Relaxed structures from a DFT study of the gas-phase oxidative addition MoCp2 + CH4 → MoH(CH3)Cp2

They can include metastable forms and fragments. Learned potentials proposed many of the starting structures.

A free molecule (11 C, 14 H and 1 Mo atoms, singlet), relaxed in ωB97X-D3(BJ):
26
pbc="F F F"
Mo 0.083 0.111 0.075
C -1.608 -0.094 1.516
H -2.342 -0.849 1.182
H -2.143 0.856 1.663
H -1.257 -0.384 2.518
C 1.526 -0.867 1.573
H 1.745 -0.436 2.547
C 2.205 -0.565 0.35
H 3.066 0.09 0.237
C 1.59 -1.364 -0.667
H 1.902 -1.415 -1.707
C 0.54 -2.145 -0.075
H -0.102 -2.865 -0.579
C 0.531 -1.843 1.305
H -0.163 -2.257 2.032
C 0.132 0.688 -2.083
H 0.764 0.187 -2.811
C -1.236 0.356 -1.801
H -1.819 -0.447 -2.247
C -1.707 1.308 -0.869
H -2.704 1.322 -0.437
C -0.651 2.199 -0.543
H -0.716 3.031 0.155
C 0.504 1.83 -1.304
H 1.452 2.363 -1.332
H 0.409 1.19 1.301
